Relaxed structures from a DFT study of Si(CH3)(OC(CF3)(CHC(CF3)(O))) adsorbed on Ir(111)

They can include metastable forms and reference structures, such as a clean host or a free molecule. Learned potentials proposed many of the starting structures, and made any amorphous part.

A slab (C6F6H4Ir150O2Si), relaxed in rev-vdW-DF2 with the first 100 atoms held:
169
Lattice="13.643 0 0 -6.8215 11.8152 0 0 0 30" pbc="T T F"
Ir 1.364 0.788 6
Ir 4.093 0.788 6
Ir 6.821 0.788 6
Ir 9.55 0.788 6
Ir 12.279 0.788 6
Ir 0 3.151 6
Ir 2.729 3.151 6
Ir 5.457 3.151 6
Ir 8.186 3.151 6
Ir 10.914 3.151 6
Ir -1.364 5.514 6
Ir 1.364 5.514 6
Ir 4.093 5.514 6
Ir 6.822 5.514 6
Ir 9.55 5.514 6
Ir -2.729 7.877 6
Ir 0 7.877 6
Ir 2.729 7.877 6
Ir 5.457 7.877 6
Ir 8.186 7.877 6
Ir -4.093 10.24 6
Ir -1.364 10.24 6
Ir 1.364 10.24 6
Ir 4.093 10.24 6
Ir 6.822 10.24 6
Ir 0 0 8.228
Ir 2.729 0 8.228
Ir 5.457 0 8.228
Ir 8.186 0 8.228
Ir 10.914 0 8.228
Ir -1.364 2.363 8.228
Ir 1.364 2.363 8.228
Ir 4.093 2.363 8.228
Ir 6.822 2.363 8.228
Ir 9.55 2.363 8.228
Ir -2.729 4.726 8.228
Ir 0 4.726 8.228
Ir 2.729 4.726 8.228
Ir 5.457 4.726 8.228
Ir 8.186 4.726 8.228
Ir -4.093 7.089 8.228
Ir -1.364 7.089 8.228
Ir 1.364 7.089 8.228
Ir 4.093 7.089 8.228
Ir 6.821 7.089 8.228
Ir -5.457 9.452 8.228
Ir -2.729 9.452 8.228
Ir 0 9.452 8.228
Ir 2.729 9.452 8.228
Ir 5.457 9.452 8.228
Ir 0 1.575 10.456
Ir 2.729 1.575 10.456
Ir 5.457 1.575 10.456
Ir 8.186 1.575 10.456
Ir 10.914 1.575 10.456
Ir -1.364 3.938 10.456
Ir 1.364 3.938 10.456
Ir 4.093 3.938 10.456
Ir 6.822 3.938 10.456
Ir 9.55 3.938 10.456
Ir -2.729 6.301 10.456
Ir 0 6.301 10.456
Ir 2.729 6.301 10.456
Ir 5.457 6.301 10.456
Ir 8.186 6.301 10.456
Ir -4.093 8.665 10.456
Ir -1.364 8.665 10.456
Ir 1.364 8.665 10.456
Ir 4.093 8.665 10.456
Ir 6.821 8.665 10.456
Ir -5.457 11.027 10.456
Ir -2.729 11.027 10.456
Ir 0 11.027 10.456
Ir 2.729 11.027 10.456
Ir 5.457 11.027 10.456
Ir 1.364 0.788 12.684
Ir 4.093 0.788 12.684
Ir 6.821 0.788 12.684
Ir 9.55 0.788 12.684
Ir 12.279 0.788 12.684
Ir 0 3.151 12.684
Ir 2.729 3.151 12.684
Ir 5.457 3.151 12.684
Ir 8.186 3.151 12.684
Ir 10.914 3.151 12.684
Ir -1.364 5.514 12.684
Ir 1.364 5.514 12.684
Ir 4.093 5.514 12.684
Ir 6.822 5.514 12.684
Ir 9.55 5.514 12.684
Ir -2.729 7.877 12.684
Ir 0 7.877 12.684
Ir 2.729 7.877 12.684
Ir 5.457 7.877 12.684
Ir 8.186 7.877 12.684
Ir -4.093 10.24 12.684
Ir -1.364 10.24 12.684
Ir 1.364 10.24 12.684
Ir 4.093 10.24 12.684
Ir 6.822 10.24 12.684
Ir 2.743 0.007 14.928
Ir 5.446 0.007 14.92
Ir 8.178 0.001 14.903
Ir -1.36 2.365 14.897
Ir 1.372 2.364 14.907
Ir 4.082 2.358 14.93
Ir 6.827 2.368 14.876
Ir 9.546 2.366 14.898
Ir -2.722 4.729 14.897
Ir 0.017 4.72 14.916
Ir 2.727 4.71 14.91
Ir 5.451 4.718 14.903
Ir 8.184 4.726 14.904
Ir -4.086 7.094 14.902
Ir -1.357 7.09 14.903
Ir 1.381 7.07 14.933
Ir 4.071 7.07 14.934
Ir 6.821 7.086 14.894
Ir 2.729 9.447 14.898
Ir 5.46 9.445 14.892
Ir -5.447 9.459 14.896
Ir -2.722 9.459 14.896
Ir -0.003 9.453 14.903
Ir -6.813 11.814 14.905
Ir 4.093 11.814 14.893
Ir -0.051 1.564 17.061
Ir 5.495 1.597 17.127
Ir 8.189 1.583 17.076
Ir 10.898 1.575 17.076
Ir -1.376 3.946 17.079
Ir 6.838 3.936 17.078
Ir 9.559 3.942 17.085
Ir -2.728 6.299 17.084
Ir -0.02 6.309 17.081
Ir 5.505 6.321 17.069
Ir 8.2 6.309 17.084
Ir -4.089 8.67 17.086
Ir -1.363 8.661 17.086
Ir 1.36 8.678 17.081
Ir 4.101 8.688 17.081
Ir 6.826 8.663 17.081
Ir -5.47 10.998 17.083
Ir 0.025 11.01 17.092
Ir 2.732 11.029 17.082
Ir 5.445 11.016 17.079
Ir 2.647 1.564 17.182
Ir 1.349 3.898 17.186
Ir 4.133 3.982 17.157
Ir 2.737 6.308 17.16
Ir -2.741 11.015 17.201
Si 4.706 0.565 19.096
C 3.437 4.479 19.118
O 2.971 5.79 19.075
C 2.239 3.539 19.167
C 2.463 2.033 19.251
F 0.075 1.74 19.691
H 1.46 3.924 19.848
O 3.621 1.559 19.908
F 1.391 0.03 20.072
C 1.338 1.38 20.09
H -0.239 11.116 20.117
F 5.434 3.49 20.173
C 4.488 4.451 20.27
F 5.155 5.628 20.321
C -1.068 11.731 20.494
H 6.158 0.769 21.061
H -1.689 11.123 21.169
F 1.44 1.769 21.378
F 3.859 4.284 21.461

A slab (C6F6H4Ir150O2Si), relaxed in rev-vdW-DF2 with the first 100 atoms held:
169
Lattice="13.643 0 0 -6.8215 11.8152 0 0 0 30" pbc="T T F"
Ir 1.364 0.788 6
Ir 4.093 0.788 6
Ir 6.821 0.788 6
Ir 9.55 0.788 6
Ir 12.279 0.788 6
Ir 0 3.151 6
Ir 2.729 3.151 6
Ir 5.457 3.151 6
Ir 8.186 3.151 6
Ir 10.914 3.151 6
Ir -1.364 5.514 6
Ir 1.364 5.514 6
Ir 4.093 5.514 6
Ir 6.822 5.514 6
Ir 9.55 5.514 6
Ir -2.729 7.877 6
Ir 0 7.877 6
Ir 2.729 7.877 6
Ir 5.457 7.877 6
Ir 8.186 7.877 6
Ir -4.093 10.24 6
Ir -1.364 10.24 6
Ir 1.364 10.24 6
Ir 4.093 10.24 6
Ir 6.822 10.24 6
Ir 0 0 8.228
Ir 2.729 0 8.228
Ir 5.457 0 8.228
Ir 8.186 0 8.228
Ir 10.914 0 8.228
Ir -1.364 2.363 8.228
Ir 1.364 2.363 8.228
Ir 4.093 2.363 8.228
Ir 6.822 2.363 8.228
Ir 9.55 2.363 8.228
Ir -2.729 4.726 8.228
Ir 0 4.726 8.228
Ir 2.729 4.726 8.228
Ir 5.457 4.726 8.228
Ir 8.186 4.726 8.228
Ir -4.093 7.089 8.228
Ir -1.364 7.089 8.228
Ir 1.364 7.089 8.228
Ir 4.093 7.089 8.228
Ir 6.821 7.089 8.228
Ir -5.457 9.452 8.228
Ir -2.729 9.452 8.228
Ir 0 9.452 8.228
Ir 2.729 9.452 8.228
Ir 5.457 9.452 8.228
Ir 0 1.575 10.456
Ir 2.729 1.575 10.456
Ir 5.457 1.575 10.456
Ir 8.186 1.575 10.456
Ir 10.914 1.575 10.456
Ir -1.364 3.938 10.456
Ir 1.364 3.938 10.456
Ir 4.093 3.938 10.456
Ir 6.822 3.938 10.456
Ir 9.55 3.938 10.456
Ir -2.729 6.301 10.456
Ir 0 6.301 10.456
Ir 2.729 6.301 10.456
Ir 5.457 6.301 10.456
Ir 8.186 6.301 10.456
Ir -4.093 8.665 10.456
Ir -1.364 8.665 10.456
Ir 1.364 8.665 10.456
Ir 4.093 8.665 10.456
Ir 6.821 8.665 10.456
Ir -5.457 11.027 10.456
Ir -2.729 11.027 10.456
Ir 0 11.027 10.456
Ir 2.729 11.027 10.456
Ir 5.457 11.027 10.456
Ir 1.364 0.788 12.684
Ir 4.093 0.788 12.684
Ir 6.821 0.788 12.684
Ir 9.55 0.788 12.684
Ir 12.279 0.788 12.684
Ir 0 3.151 12.684
Ir 2.729 3.151 12.684
Ir 5.457 3.151 12.684
Ir 8.186 3.151 12.684
Ir 10.914 3.151 12.684
Ir -1.364 5.514 12.684
Ir 1.364 5.514 12.684
Ir 4.093 5.514 12.684
Ir 6.822 5.514 12.684
Ir 9.55 5.514 12.684
Ir -2.729 7.877 12.684
Ir 0 7.877 12.684
Ir 2.729 7.877 12.684
Ir 5.457 7.877 12.684
Ir 8.186 7.877 12.684
Ir -4.093 10.24 12.684
Ir -1.364 10.24 12.684
Ir 1.364 10.24 12.684
Ir 4.093 10.24 12.684
Ir 6.822 10.24 12.684
Ir 8.187 0.002 14.894
Ir -1.362 2.359 14.905
Ir 1.364 2.357 14.899
Ir 4.095 2.361 14.903
Ir 6.823 2.382 14.928
Ir 9.55 2.37 14.904
Ir -0.002 4.725 14.896
Ir 2.731 4.727 14.89
Ir 5.465 4.732 14.919
Ir 8.171 4.739 14.943
Ir 10.909 4.73 14.902
Ir -1.369 7.09 14.899
Ir 1.368 7.088 14.899
Ir 4.106 7.078 14.924
Ir 6.821 7.08 14.921
Ir 9.534 7.081 14.912
Ir 0.005 9.45 14.898
Ir 2.735 9.447 14.894
Ir 5.478 9.441 14.934
Ir -5.447 9.451 14.911
Ir -2.724 9.463 14.881
Ir -4.097 11.804 14.903
Ir -1.366 11.811 14.896
Ir 4.098 11.813 14.898
Ir 6.821 11.811 14.89
Ir 0.003 1.566 17.084
Ir 2.723 1.574 17.088
Ir 5.45 1.56 17.075
Ir 8.202 1.553 17.08
Ir 10.909 1.585 17.088
Ir -1.359 3.933 17.086
Ir 1.353 3.939 17.081
Ir 4.045 3.914 17.062
Ir 6.834 3.908 17.138
Ir 9.573 3.938 17.087
Ir -2.715 6.289 17.082
Ir 0.002 6.297 17.084
Ir 2.7 6.298 17.082
Ir -3.987 8.639 17.11
Ir -1.341 8.671 17.077
Ir 1.366 8.665 17.084
Ir 4.067 8.678 17.078
Ir 6.767 8.686 17.095
Ir -2.701 11.042 17.083
Ir 0.008 11.027 17.082
Ir 2.722 11.029 17.084
Ir 5.434 11.052 17.08
Ir 5.421 6.286 17.2
Ir 8.195 6.342 17.208
Ir -5.471 11.058 17.186
Si -5.021 9.562 18.979
O 6.466 3.97 19.215
C 7.538 6.887 19.151
O 7.351 8.346 19.242
C 6.107 6.374 19.273
C 5.825 5.001 19.593
H 5.476 7.075 19.831
C 8.434 6.481 20.336
F -4 7.099 20.299
F 4.139 3.515 20.425
F 8.656 5.157 20.381
C 4.709 4.715 20.626
F 3.74 5.656 20.608
H -3.837 11.015 20.555
C -4.565 10.2 20.666
H -5.471 10.598 21.15
H -4.143 9.405 21.296
F 7.852 6.838 21.517
F 5.264 4.716 21.864

A slab (C6F6H4Ir150O2Si), relaxed in rev-vdW-DF2 with the first 100 atoms held:
169
Lattice="13.643 0 0 -6.8215 11.8152 0 0 0 30" pbc="T T F"
Ir 1.364 0.788 6
Ir 4.093 0.788 6
Ir 6.821 0.788 6
Ir 9.55 0.788 6
Ir 12.279 0.788 6
Ir 0 3.151 6
Ir 2.729 3.151 6
Ir 5.457 3.151 6
Ir 8.186 3.151 6
Ir 10.914 3.151 6
Ir -1.364 5.514 6
Ir 1.364 5.514 6
Ir 4.093 5.514 6
Ir 6.822 5.514 6
Ir 9.55 5.514 6
Ir -2.729 7.877 6
Ir 0 7.877 6
Ir 2.729 7.877 6
Ir 5.457 7.877 6
Ir 8.186 7.877 6
Ir -4.093 10.24 6
Ir -1.364 10.24 6
Ir 1.364 10.24 6
Ir 4.093 10.24 6
Ir 6.822 10.24 6
Ir 0 0 8.228
Ir 2.729 0 8.228
Ir 5.457 0 8.228
Ir 8.186 0 8.228
Ir 10.914 0 8.228
Ir -1.364 2.363 8.228
Ir 1.364 2.363 8.228
Ir 4.093 2.363 8.228
Ir 6.822 2.363 8.228
Ir 9.55 2.363 8.228
Ir -2.729 4.726 8.228
Ir 0 4.726 8.228
Ir 2.729 4.726 8.228
Ir 5.457 4.726 8.228
Ir 8.186 4.726 8.228
Ir -4.093 7.089 8.228
Ir -1.364 7.089 8.228
Ir 1.364 7.089 8.228
Ir 4.093 7.089 8.228
Ir 6.821 7.089 8.228
Ir -5.457 9.452 8.228
Ir -2.729 9.452 8.228
Ir 0 9.452 8.228
Ir 2.729 9.452 8.228
Ir 5.457 9.452 8.228
Ir 0 1.575 10.456
Ir 2.729 1.575 10.456
Ir 5.457 1.575 10.456
Ir 8.186 1.575 10.456
Ir 10.914 1.575 10.456
Ir -1.364 3.938 10.456
Ir 1.364 3.938 10.456
Ir 4.093 3.938 10.456
Ir 6.822 3.938 10.456
Ir 9.55 3.938 10.456
Ir -2.729 6.301 10.456
Ir 0 6.301 10.456
Ir 2.729 6.301 10.456
Ir 5.457 6.301 10.456
Ir 8.186 6.301 10.456
Ir -4.093 8.665 10.456
Ir -1.364 8.665 10.456
Ir 1.364 8.665 10.456
Ir 4.093 8.665 10.456
Ir 6.821 8.665 10.456
Ir -5.457 11.027 10.456
Ir -2.729 11.027 10.456
Ir 0 11.027 10.456
Ir 2.729 11.027 10.456
Ir 5.457 11.027 10.456
Ir 1.364 0.788 12.684
Ir 4.093 0.788 12.684
Ir 6.821 0.788 12.684
Ir 9.55 0.788 12.684
Ir 12.279 0.788 12.684
Ir 0 3.151 12.684
Ir 2.729 3.151 12.684
Ir 5.457 3.151 12.684
Ir 8.186 3.151 12.684
Ir 10.914 3.151 12.684
Ir -1.364 5.514 12.684
Ir 1.364 5.514 12.684
Ir 4.093 5.514 12.684
Ir 6.822 5.514 12.684
Ir 9.55 5.514 12.684
Ir -2.729 7.877 12.684
Ir 0 7.877 12.684
Ir 2.729 7.877 12.684
Ir 5.457 7.877 12.684
Ir 8.186 7.877 12.684
Ir -4.093 10.24 12.684
Ir -1.364 10.24 12.684
Ir 1.364 10.24 12.684
Ir 4.093 10.24 12.684
Ir 6.822 10.24 12.684
Ir 2.737 0.001 14.902
Ir 10.921 0 14.879
Ir 1.371 2.364 14.9
Ir 4.095 2.362 14.908
Ir 6.825 2.35 14.902
Ir 9.55 2.353 14.904
Ir 12.28 2.356 14.897
Ir -2.727 4.722 14.894
Ir 0.008 4.723 14.897
Ir 2.732 4.747 14.934
Ir 5.453 4.723 14.891
Ir 8.185 4.722 14.897
Ir -4.093 7.089 14.89
Ir -1.361 7.093 14.9
Ir 1.375 7.086 14.921
Ir 4.08 7.094 14.93
Ir 6.814 7.089 14.901
Ir 5.444 9.448 14.92
Ir -5.455 9.456 14.888
Ir -2.719 9.455 14.897
Ir 0.015 9.458 14.921
Ir -6.82 11.813 14.9
Ir -1.355 11.814 14.897
Ir 1.366 11.799 14.916
Ir 2.72 9.439 14.953
Ir 0.008 1.58 17.085
Ir 2.728 1.571 17.084
Ir 5.457 1.575 17.087
Ir 8.184 1.605 17.088
Ir 10.919 1.575 17.08
Ir -1.374 3.922 17.079
Ir 1.362 3.921 17.088
Ir 4.106 3.923 17.087
Ir 6.823 3.934 17.083
Ir 9.553 3.939 17.08
Ir -0.042 6.247 17.056
Ir -2.748 6.292 17.073
Ir 5.486 6.266 17.067
Ir 8.188 6.304 17.079
Ir -4.1 8.663 17.079
Ir -1.405 8.671 17.071
Ir 4.137 8.697 17.133
Ir 6.85 8.668 17.068
Ir -5.449 11.027 17.083
Ir -2.724 11.027 17.083
Ir 2.763 11.059 17.136
Ir 5.471 11.056 17.075
Ir 2.733 6.306 17.243
Ir 1.285 8.582 17.182
Ir -0.014 11.023 17.205
Si 1.491 10.844 19.1
O 4.381 8.407 19.224
C 2.428 7.02 19.316
C 1.412 8.181 19.251
F -0.292 6.498 19.731
C 3.769 7.398 19.673
H 2.07 6.151 19.88
O 1.786 9.383 19.902
F -0.858 8.6 19.994
H 8.209 1.276 20.144
C 0.178 7.735 20.079
C 8.277 0.244 20.515
F 5.842 6.687 20.632
F 4.153 5.307 20.776
C 4.51 6.61 20.776
H 9.194 0.131 21.113
H 7.409 0.035 21.16
F 0.513 7.646 21.387
F 4.179 7.134 21.981

A slab (C6F6H4Ir150O2Si), relaxed in rev-vdW-DF2 with the first 100 atoms held:
169
Lattice="13.643 0 0 -6.8215 11.8152 0 0 0 30" pbc="T T F"
Ir 1.364 0.788 6
Ir 4.093 0.788 6
Ir 6.821 0.788 6
Ir 9.55 0.788 6
Ir 12.279 0.788 6
Ir 0 3.151 6
Ir 2.729 3.151 6
Ir 5.457 3.151 6
Ir 8.186 3.151 6
Ir 10.914 3.151 6
Ir -1.364 5.514 6
Ir 1.364 5.514 6
Ir 4.093 5.514 6
Ir 6.822 5.514 6
Ir 9.55 5.514 6
Ir -2.729 7.877 6
Ir 0 7.877 6
Ir 2.729 7.877 6
Ir 5.457 7.877 6
Ir 8.186 7.877 6
Ir -4.093 10.24 6
Ir -1.364 10.24 6
Ir 1.364 10.24 6
Ir 4.093 10.24 6
Ir 6.822 10.24 6
Ir 0 0 8.228
Ir 2.729 0 8.228
Ir 5.457 0 8.228
Ir 8.186 0 8.228
Ir 10.914 0 8.228
Ir -1.364 2.363 8.228
Ir 1.364 2.363 8.228
Ir 4.093 2.363 8.228
Ir 6.822 2.363 8.228
Ir 9.55 2.363 8.228
Ir -2.729 4.726 8.228
Ir 0 4.726 8.228
Ir 2.729 4.726 8.228
Ir 5.457 4.726 8.228
Ir 8.186 4.726 8.228
Ir -4.093 7.089 8.228
Ir -1.364 7.089 8.228
Ir 1.364 7.089 8.228
Ir 4.093 7.089 8.228
Ir 6.821 7.089 8.228
Ir -5.457 9.452 8.228
Ir -2.729 9.452 8.228
Ir 0 9.452 8.228
Ir 2.729 9.452 8.228
Ir 5.457 9.452 8.228
Ir 0 1.575 10.456
Ir 2.729 1.575 10.456
Ir 5.457 1.575 10.456
Ir 8.186 1.575 10.456
Ir 10.914 1.575 10.456
Ir -1.364 3.938 10.456
Ir 1.364 3.938 10.456
Ir 4.093 3.938 10.456
Ir 6.822 3.938 10.456
Ir 9.55 3.938 10.456
Ir -2.729 6.301 10.456
Ir 0 6.301 10.456
Ir 2.729 6.301 10.456
Ir 5.457 6.301 10.456
Ir 8.186 6.301 10.456
Ir -4.093 8.665 10.456
Ir -1.364 8.665 10.456
Ir 1.364 8.665 10.456
Ir 4.093 8.665 10.456
Ir 6.821 8.665 10.456
Ir -5.457 11.027 10.456
Ir -2.729 11.027 10.456
Ir 0 11.027 10.456
Ir 2.729 11.027 10.456
Ir 5.457 11.027 10.456
Ir 1.364 0.788 12.684
Ir 4.093 0.788 12.684
Ir 6.821 0.788 12.684
Ir 9.55 0.788 12.684
Ir 12.279 0.788 12.684
Ir 0 3.151 12.684
Ir 2.729 3.151 12.684
Ir 5.457 3.151 12.684
Ir 8.186 3.151 12.684
Ir 10.914 3.151 12.684
Ir -1.364 5.514 12.684
Ir 1.364 5.514 12.684
Ir 4.093 5.514 12.684
Ir 6.822 5.514 12.684
Ir 9.55 5.514 12.684
Ir -2.729 7.877 12.684
Ir 0 7.877 12.684
Ir 2.729 7.877 12.684
Ir 5.457 7.877 12.684
Ir 8.186 7.877 12.684
Ir -4.093 10.24 12.684
Ir -1.364 10.24 12.684
Ir 1.364 10.24 12.684
Ir 4.093 10.24 12.684
Ir 6.822 10.24 12.684
Ir 5.462 0.014 14.917
Ir 8.184 0.013 14.92
Ir 10.916 0.001 14.901
Ir -1.365 2.365 14.891
Ir 1.372 2.362 14.9
Ir 4.114 2.353 14.919
Ir 9.537 2.357 14.914
Ir -0.004 4.724 14.897
Ir 2.73 4.724 14.895
Ir 5.464 4.723 14.896
Ir 8.18 4.721 14.945
Ir 10.907 4.731 14.892
Ir -1.373 7.086 14.903
Ir 1.362 7.088 14.888
Ir 4.099 7.085 14.902
Ir 6.828 7.08 14.889
Ir 9.541 7.075 14.91
Ir -5.452 9.445 14.901
Ir 5.464 9.448 14.905
Ir -2.728 9.45 14.909
Ir -0.001 9.456 14.895
Ir 2.73 9.451 14.891
Ir -6.816 11.812 14.898
Ir -4.084 11.813 14.899
Ir 6.829 2.366 14.951
Ir 4.045 3.953 17.049
Ir 0.012 1.57 17.081
Ir 2.719 1.565 17.083
Ir 8.229 1.554 17.131
Ir 10.946 1.574 17.074
Ir -1.354 3.936 17.081
Ir 1.352 3.943 17.078
Ir 9.609 3.919 17.139
Ir -2.703 6.312 17.08
Ir 0.006 6.301 17.081
Ir 2.713 6.314 17.073
Ir 5.448 6.332 17.065
Ir -4.093 8.672 17.095
Ir -1.362 8.661 17.086
Ir 1.367 8.665 17.08
Ir 4.086 8.667 17.082
Ir 6.832 8.656 17.083
Ir -5.458 11.027 17.084
Ir -2.739 11.018 17.092
Ir -0.017 10.989 17.068
Ir 2.751 10.999 17.069
Ir 5.466 11.022 17.085
Ir 5.468 1.578 17.245
Ir 6.732 3.964 17.189
Ir 8.182 6.321 17.214
Si 8.779 4.923 19.099
O 8.133 1.2 19.228
C 5.949 2.183 19.323
C 6.439 3.647 19.256
C 6.955 1.22 19.681
F 4.126 4.269 19.732
H 5.022 2.054 19.891
O 7.666 3.932 19.904
F 5.656 5.818 19.999
C 5.431 4.487 20.082
H -2.975 6.141 20.148
C 9.813 5.557 20.517
F 0.59 10.905 20.671
C 6.652 0.188 20.791
F -1.469 11.631 20.773
H 10.182 4.704 21.106
H 9.196 6.194 21.169
F 5.521 4.151 21.39
F 6.907 0.757 21.994
